Relaxed crystal structures

La2IrSi3 (P6/mmm), relaxed in PBE:
{"group": "P6/mmm", "cell": {"a": 8.305, "c": 4.366}, "sites": [["La", "1a", 0, 0, 0], ["La", "3f", 0.5, 0, 0], ["Ir", "2d", "1/3", "2/3", 0.5], ["Si", "6m", 0.1668, 0.3336, 0.5]]}

La2IrSi3 (Fmmm), relaxed in PBE:
{"group": "Fmmm", "cell": {"a": 8.327, "b": 14.386, "c": 8.734}, "sites": [["La", "8i", 0, 0, 0.2531], ["La", "8f", 0.25, 0.25, 0.25], ["Ir", "8h", 0, 0.3336, 0], ["Si", "8h", 0, 0.1672, 0], ["Si", "16o", 0.2494, 0.0837, 0]]}

La5Ir2 (C2/c), relaxed in PBE:
{"group": "C2/c", "cell": {"a": 17.168, "b": 6.773, "c": 7.44, "beta": 96.46}, "sites": [["La", "8f", 0.0932, 0.1013, 0.4152], ["La", "8f", 0.2151, 0.5701, 0.3208], ["La", "4e", 0, 0.5716, 0.25], ["Ir", "8f", 0.112, 0.2953, 0.0817]]}

La2IrSi (P-3m1), relaxed in PBE:
{"group": "P-3m1", "cell": {"a": 4.853, "c": 5.14}, "sites": [["La", "2d", "1/3", "2/3", 0.2373], ["Ir", "1a", 0, 0, 0], ["Si", "1b", 0, 0, 0.5]]}

La2IrSi (Pmn21), relaxed in PBE:
{"group": "Pmn2_1", "cell": {"a": 4.296, "b": 8.241, "c": 5.71}, "sites": [["La", "2a", 0, 0.9328, 0.12], ["La", "2a", 0, 0.4166, 0.4203], ["Ir", "2a", 0, 0.7811, 0.6192], ["Si", "2a", 0, 0.2828, 0.9231]]}

La2IrSi2 (P4/mbm), relaxed in PBE:
{"group": "P4/mbm", "cell": {"a": 6.605, "c": 4.853}, "sites": [["La", "4h", 0.1757, 0.6757, 0.5], ["Ir", "2a", 0, 0, 0], ["Si", "4g", 0.3669, 0.8669, 0]]}

La2IrSi2 (Pbam), relaxed in PBE:
{"group": "Pbam", "cell": {"a": 6.412, "b": 6.806, "c": 4.873}, "sites": [["La", "4g", 0.2125, 0.3586, 0], ["Ir", "2b", 0, 0, 0.5], ["Si", "4h", 0.1287, 0.6381, 0.5]]}

La2IrSi2 (Fdd2), relaxed in PBE:
{"group": "Fdd2", "cell": {"a": 9.918, "b": 15.232, "c": 5.826}, "sites": [["La", "16b", 0.1643, 0.0483, 0.51], ["Ir", "8a", 0, 0, 0.0179], ["Si", "16b", 0.1655, 0.1254, 0.0203]]}

La2IrSi2 (Cc), relaxed in PBE:
{"group": "Cc", "cell": {"a": 5.897, "b": 10.189, "c": 8.011, "beta": 112.8}, "sites": [["La", "4a", 0, 0.0363, 0], ["La", "4a", 0.0644, 0.287, 0.6892], ["Ir", "4a", 0.0117, 0.3728, 0.0613], ["Si", "4a", 0.1403, 0.232, 0.3393], ["Si", "4a", 0.4392, 0.0574, 0.8412]]}

La7Ir3 (P63mc), relaxed in PBE:
{"group": "P6_3mc", "cell": {"a": 10.229, "c": 6.572}, "sites": [["La", "2b", "1/3", "2/3", 0.03], ["La", "6c", 0.126, 0.874, 0.2669], ["La", "6c", 0.5382, 0.4618, 0.0724], ["Ir", "6c", 0.8127, 0.1873, 0.3104]]}

LaIrSi2 (Cmcm), relaxed in PBE:
{"group": "Cmcm", "cell": {"a": 4.342, "b": 17.003, "c": 4.245}, "sites": [["La", "4c", 0, 0.1065, 0.25], ["Ir", "4c", 0, 0.3205, 0.25], ["Si", "4c", 0, 0.4605, 0.25], ["Si", "4c", 0, 0.7506, 0.25]]}
